Relaxed structures from a DFT study of the gas-phase protolysis BBr3 + N2H4 → BBr2NHNH2 + HBr

They can include metastable forms and fragments. Learned potentials proposed many of the starting structures.

A free molecule (1 B, 2 Br, 3 H and 2 N atoms, singlet), relaxed in ωB97X-D3(BJ):
8
pbc="F F F"
N -1.085 0.062 0.956
H -1.416 0.967 0.635
H -0.475 0.233 1.748
N -0.323 -0.527 -0.077
H -0.69 -1.424 -0.36
B 0.808 -0.006 -0.684
Br 1.506 1.698 -0.145
Br 1.676 -1.005 -2.073

The reactants' complex (1 B, 3 Br, 4 H and 2 N atoms, singlet), relaxed in ωB97X-D3(BJ):
10
pbc="F F F"
Br -2.61 0.516 0.629
B -0.946 0.252 -0.419
Br -1.03 -1.313 -1.641
Br -0.311 1.912 -1.31
N 1.508 -0.36 0.24
H 1.763 0.469 -0.298
H 1.415 -1.103 -0.452
N 0.162 -0.105 0.685
H -0.152 -0.926 1.203
H 0.2 0.658 1.362
